Relaxed surfaces of Y2AsBr2 (R-3m)

Miller indices refer to the conventional cell with roughly a = 4.1 Å, c = 30.4 Å. A slab's termination, or an adsorbate's site, needn't be the most stable one. Unless it was free, the lattice is the bulk crystal's, which may come from another functional.

A (0001) slab (2 As, 4 Br and 4 Y atoms), relaxed in r2SCAN:
10
Lattice="4.0728 0 0 -2.0364 3.5272 0 0 0 32.0966" pbc="T T F"
Br 0 0 7.65
Y 2.036 1.176 9.431
As 0 2.351 11.002
Y 0 0 12.573
Br 2.036 1.176 14.354
Br 0 2.351 17.743
Y 0 0 19.524
As 2.036 1.176 21.095
Y 0 2.351 22.666
Br 0 0 24.447
